Relaxed structures: Fm-3m NaCl(110) on P-3m1 SnS2(0001)

6 cells of NaCl(110) on 11 of SnS2(0001), with [1-1-1] along [5-4-10]; the film is strained by +2.1% and −4.2% in the plane and +1.5% along its normal. The learned potential PET-MAD placed the film on the substrate, for up to three pairs of terminations. DFT then relaxed up to 6 Å on each side of the interface, with the rest of the substrate held and the rest of the film rigid, and the same atoms of each slab alone.

The interface (60 Cl, 60 Na, 88 S and 44 Sn atoms), relaxed in r2SCAN+rVV10:
252
Lattice="-1.832 9.5192 0 -12.8238 -3.1731 0 0 0 56" pbc="T T F"
S -10.99 -2.113 7.176
S -12.822 1.06 7.176
S -9.158 1.06 7.176
S -5.494 1.06 7.176
S -1.83 1.06 7.176
S -10.99 4.234 7.176
S -7.326 4.234 7.176
S -3.662 4.234 7.176
S -9.158 7.407 7.176
S -5.494 7.406 7.176
S -1.83 7.407 7.176
Sn -12.822 -3.17 8.641
Sn -10.99 0.003 8.641
Sn -7.326 0.003 8.641
Sn -3.662 0.003 8.641
Sn -12.822 3.176 8.641
Sn -9.158 3.176 8.641
Sn -5.494 3.176 8.641
Sn -1.83 3.176 8.641
Sn -10.99 6.349 8.641
Sn -7.326 6.349 8.641
Sn -3.662 6.349 8.641
S -12.824 -1.055 10.104
S -9.16 -1.055 10.104
S -5.496 -1.055 10.104
S -10.992 2.118 10.104
S -7.328 2.118 10.104
S -3.664 2.118 10.104
S -12.824 5.292 10.104
S -9.16 5.292 10.104
S -5.496 5.292 10.104
S -1.832 5.292 10.104
S -3.664 8.465 10.104
S -10.992 -2.115 13.101
S -12.824 1.058 13.101
S -9.16 1.058 13.101
S -5.496 1.058 13.101
S -1.832 1.058 13.101
S -10.992 4.231 13.101
S -7.328 4.231 13.101
S -3.664 4.231 13.101
S -9.16 7.404 13.101
S -5.496 7.404 13.101
S -1.832 7.404 13.101
Sn -10.992 0 14.565
Sn -7.328 0 14.565
Sn -3.664 0 14.565
Sn 0 0 14.565
Sn -12.824 3.173 14.565
Sn -9.16 3.173 14.565
Sn -5.496 3.173 14.565
Sn -1.832 3.173 14.565
Sn -10.992 6.346 14.565
Sn -7.328 6.346 14.565
Sn -3.664 6.346 14.565
S -12.824 -1.058 16.029
S -9.16 -1.058 16.029
S -5.496 -1.058 16.029
S -10.992 2.115 16.029
S -7.328 2.115 16.029
S -3.664 2.115 16.029
S -12.824 5.288 16.029
S -9.16 5.288 16.029
S -5.496 5.288 16.029
S -1.832 5.289 16.029
S -3.664 8.461 16.029
S -10.992 -2.115 19.029
S -12.824 1.058 19.029
S -9.16 1.058 19.029
S -5.496 1.058 19.029
S -1.832 1.058 19.029
S -10.992 4.231 19.029
S -7.328 4.231 19.029
S -3.664 4.231 19.029
S -9.16 7.404 19.029
S -5.496 7.404 19.029
S -1.832 7.404 19.029
Sn -10.992 0 20.493
Sn -7.328 0 20.493
Sn -3.664 0 20.493
Sn 0 0 20.493
Sn -12.824 3.173 20.493
Sn -9.16 3.173 20.493
Sn -5.496 3.173 20.493
Sn -1.832 3.173 20.493
Sn -10.992 6.346 20.493
Sn -7.328 6.346 20.493
Sn -3.664 6.346 20.493
S -12.824 -1.058 21.957
S -9.16 -1.058 21.957
S -5.496 -1.058 21.957
S -10.992 2.115 21.957
S -7.328 2.115 21.957
S -3.664 2.115 21.957
S -12.824 5.288 21.957
S -9.16 5.288 21.957
S -5.496 5.288 21.957
S -1.832 5.289 21.957
S -3.664 8.461 21.957
S -10.936 -2.121 24.936
S -1.875 1.047 24.914
S -12.809 1.055 24.878
S -1.869 7.399 24.88
S -5.498 1.04 24.98
S -9.133 1.064 25.009
S -10.934 4.234 24.991
S -7.35 4.227 24.987
S -3.677 4.224 24.955
S -9.175 7.408 25.002
S -5.487 7.387 24.979
Sn -12.822 -3.172 26.325
Sn -12.836 3.18 26.323
Sn -11.002 0.004 26.381
Sn -3.668 -0.012 26.437
Sn -5.507 3.163 26.427
Sn -1.816 3.171 26.36
Sn -7.329 6.34 26.444
Sn -3.651 6.338 26.424
Sn -7.311 -0.01 26.488
Sn -9.142 3.162 26.514
Sn -10.988 6.34 26.478
S -12.834 -1.062 27.794
S -12.88 5.265 27.828
S -1.786 5.303 27.82
S -9.18 -1.051 27.932
S -5.476 -1.09 27.916
S -11.041 2.096 27.883
S -7.301 2.112 27.935
S -3.639 2.112 27.885
S -5.483 5.255 27.902
S -3.62 8.482 27.863
S -9.148 5.303 27.951
Cl -8.978 3.046 30.841
Cl -5.332 7.302 30.831
Cl -6.248 0.427 30.854
Cl -2.602 4.595 30.923
Na -7.147 5.168 30.944
Cl -11.668 5.7 30.896
Na -8.071 -1.697 30.962
Cl -12.612 -1.202 30.994
Na -1.645 -0.121 30.977
Na -10.799 0.927 30.971
Na -4.398 2.506 30.969
Na -13.547 3.568 30.97
Na -4.864 -0.912 32.801
Na -7.607 1.735 32.812
Cl -5.785 3.844 32.843
Na -10.327 4.362 32.819
Na -3.963 5.965 32.81
Cl -8.508 6.492 32.841
Cl -2.103 8.058 32.844
Na -11.231 -2.527 32.857
Cl -9.42 -0.381 32.865
Cl -3.032 1.185 32.859
Cl -12.177 2.255 32.85
Na -1.198 3.309 32.857
Cl -6.226 0.405 34.842
Cl -8.972 3.047 34.846
Cl -5.315 7.281 34.839
Na -8.05 -1.711 34.874
Cl -12.636 -1.19 34.867
Na -1.647 -0.129 34.873
Na -10.806 0.929 34.876
Na -4.4 2.52 34.871
Na -13.555 3.571 34.875
Cl -2.571 4.638 34.853
Na -7.143 5.165 34.871
Cl -11.711 5.681 34.856
Na -11.264 -2.507 36.854
Na -4.852 -0.921 36.854
Cl -9.432 -0.392 36.854
Cl -3.02 1.195 36.854
Na -7.6 1.724 36.854
Cl -12.18 2.253 36.854
Na -1.188 3.31 36.854
Cl -5.768 3.839 36.854
Na -10.348 4.368 36.854
Na -3.936 5.955 36.854
Cl -8.516 6.483 36.854
Cl -2.104 8.07 36.854
Na -8.058 -1.714 38.847
Cl -12.638 -1.185 38.847
Na -1.646 -0.127 38.847
Cl -6.226 0.402 38.847
Na -10.806 0.931 38.847
Na -4.394 2.517 38.847
Cl -8.974 3.046 38.847
Na -13.554 3.575 38.847
Cl -2.562 4.632 38.847
Na -7.142 5.161 38.847
Cl -11.722 5.69 38.847
Cl -5.31 7.277 38.847
Na -11.264 -2.507 40.84
Na -4.852 -0.921 40.84
Cl -9.432 -0.392 40.84
Cl -3.02 1.195 40.84
Na -7.6 1.724 40.84
Cl -12.18 2.253 40.84
Na -1.188 3.31 40.84
Cl -5.768 3.839 40.84
Na -10.348 4.368 40.84
Na -3.936 5.955 40.84
Cl -8.516 6.483 40.84
Cl -2.104 8.07 40.84
Na -8.058 -1.714 42.833
Cl -12.638 -1.185 42.833
Na -1.646 -0.127 42.833
Cl -6.226 0.402 42.833
Na -10.806 0.931 42.833
Na -4.394 2.517 42.833
Cl -8.974 3.046 42.833
Na -13.554 3.575 42.833
Cl -2.562 4.632 42.833
Na -7.142 5.161 42.833
Cl -11.722 5.69 42.833
Cl -5.31 7.277 42.833
Na -11.268 -2.507 44.795
Na -4.856 -0.92 44.795
Cl -9.431 -0.391 44.844
Cl -3.019 1.195 44.844
Na -7.604 1.724 44.795
Cl -12.179 2.253 44.844
Na -1.192 3.31 44.795
Cl -5.767 3.84 44.844
Na -10.352 4.368 44.795
Na -3.94 5.955 44.795
Cl -8.515 6.484 44.844
Cl -2.103 8.07 44.844
Cl -12.638 -1.182 46.793
Cl -6.226 0.404 46.793
Cl -8.974 3.049 46.793
Cl -2.562 4.635 46.793
Cl -11.722 5.693 46.793
Cl -5.31 7.279 46.793
Na -8.054 -1.71 46.884
Na -1.643 -0.123 46.884
Na -10.802 0.934 46.884
Na -4.391 2.521 46.884
Na -13.55 3.579 46.884
Na -7.138 5.165 46.884
Na -11.264 -2.503 48.647
Na -4.852 -0.917 48.647
Na -7.6 1.727 48.647
Na -1.188 3.314 48.647
Na -10.348 4.372 48.647
Na -3.936 5.958 48.647
Cl -9.431 -0.39 48.839
Cl -3.019 1.196 48.839
Cl -12.179 2.254 48.839
Cl -5.767 3.84 48.839
Cl -8.515 6.484 48.839
Cl -2.103 8.071 48.839

The strained slab of Fm-3m NaCl(110) alone (60 Cl and 60 Na atoms), relaxed in r2SCAN+rVV10:
120
Lattice="-1.832 9.5192 0 -12.8238 -3.1731 0 0 0 32" pbc="T T F"
Cl -12.637 -1.183 7.009
Cl -6.229 0.401 7.003
Cl -8.972 3.048 7.006
Cl -2.56 4.633 7.004
Cl -11.721 5.69 7.001
Cl -5.307 7.279 7.005
Na -8.061 -1.714 7.192
Na -1.644 -0.123 7.197
Na -10.804 0.934 7.194
Na -4.396 2.513 7.191
Na -13.556 3.574 7.193
Na -7.137 5.165 7.196
Na -11.264 -2.507 8.957
Na -4.854 -0.921 8.953
Na -7.601 1.725 8.956
Na -1.189 3.313 8.958
Na -10.347 4.368 8.953
Na -3.931 5.955 8.956
Cl -8.514 6.486 9.05
Cl -9.432 -0.389 9.051
Cl -3.023 1.197 9.053
Cl -12.178 2.254 9.051
Cl -5.764 3.84 9.052
Cl -2.101 8.072 9.051
Cl -12.637 -1.186 11.008
Cl -6.227 0.397 11.009
Cl -8.972 3.046 11.006
Cl -2.557 4.634 11.007
Cl -11.717 5.693 11.006
Cl -5.306 7.276 11.005
Na -8.051 -1.706 11.053
Na -1.648 -0.125 11.053
Na -10.805 0.93 11.052
Na -4.394 2.517 11.054
Na -13.549 3.574 11.053
Na -7.141 5.16 11.053
Na -11.262 -2.508 13.014
Na -4.85 -0.922 13.014
Cl -9.43 -0.393 13.014
Cl -3.018 1.194 13.014
Na -7.598 1.723 13.014
Cl -12.178 2.252 13.014
Na -1.186 3.309 13.014
Cl -5.766 3.838 13.014
Na -10.346 4.367 13.014
Na -3.934 5.953 13.014
Cl -8.514 6.482 13.014
Cl -2.102 8.069 13.014
Na -8.056 -1.715 15.007
Cl -12.636 -1.186 15.007
Na -1.644 -0.128 15.007
Cl -6.224 0.401 15.007
Na -10.804 0.929 15.007
Na -4.392 2.516 15.007
Cl -8.972 3.045 15.007
Na -13.552 3.574 15.007
Cl -2.56 4.631 15.007
Na -7.14 5.16 15.007
Cl -11.72 5.689 15.007
Cl -5.308 7.276 15.007
Na -11.262 -2.508 17
Na -4.85 -0.922 17
Cl -9.43 -0.393 17
Cl -3.018 1.194 17
Na -7.598 1.723 17
Cl -12.178 2.252 17
Na -1.186 3.309 17
Cl -5.766 3.838 17
Na -10.346 4.367 17
Na -3.934 5.953 17
Cl -8.514 6.482 17
Cl -2.102 8.069 17
Na -8.056 -1.715 18.992
Cl -12.636 -1.186 18.992
Na -1.644 -0.128 18.992
Cl -6.224 0.401 18.992
Na -10.804 0.929 18.992
Na -4.392 2.516 18.992
Cl -8.972 3.045 18.992
Na -13.552 3.574 18.992
Cl -2.56 4.631 18.992
Na -7.14 5.16 18.992
Cl -11.72 5.689 18.992
Cl -5.308 7.276 18.992
Na -11.266 -2.508 20.955
Na -4.854 -0.921 20.955
Cl -9.429 -0.392 21.003
Cl -3.017 1.194 21.003
Na -7.602 1.723 20.955
Cl -12.177 2.252 21.003
Na -1.19 3.309 20.955
Cl -5.765 3.838 21.003
Na -10.35 4.367 20.955
Na -3.938 5.954 20.955
Cl -8.513 6.483 21.003
Cl -2.101 8.069 21.003
Na -8.052 -1.711 23.043
Cl -12.636 -1.183 22.953
Na -1.641 -0.124 23.043
Cl -6.224 0.403 22.953
Na -10.8 0.933 23.043
Na -4.388 2.52 23.043
Cl -8.972 3.047 22.953
Na -13.548 3.578 23.043
Cl -2.56 4.634 22.953
Na -7.136 5.164 23.043
Cl -11.72 5.692 22.953
Cl -5.308 7.278 22.953
Na -11.262 -2.504 24.806
Na -4.85 -0.918 24.806
Na -7.598 1.726 24.806
Na -1.186 3.313 24.806
Na -10.346 4.371 24.806
Na -3.934 5.957 24.806
Cl -9.429 -0.392 24.999
Cl -3.017 1.195 24.999
Cl -12.177 2.253 24.999
Cl -5.765 3.839 24.999
Cl -8.513 6.483 24.999
Cl -2.101 8.07 24.999
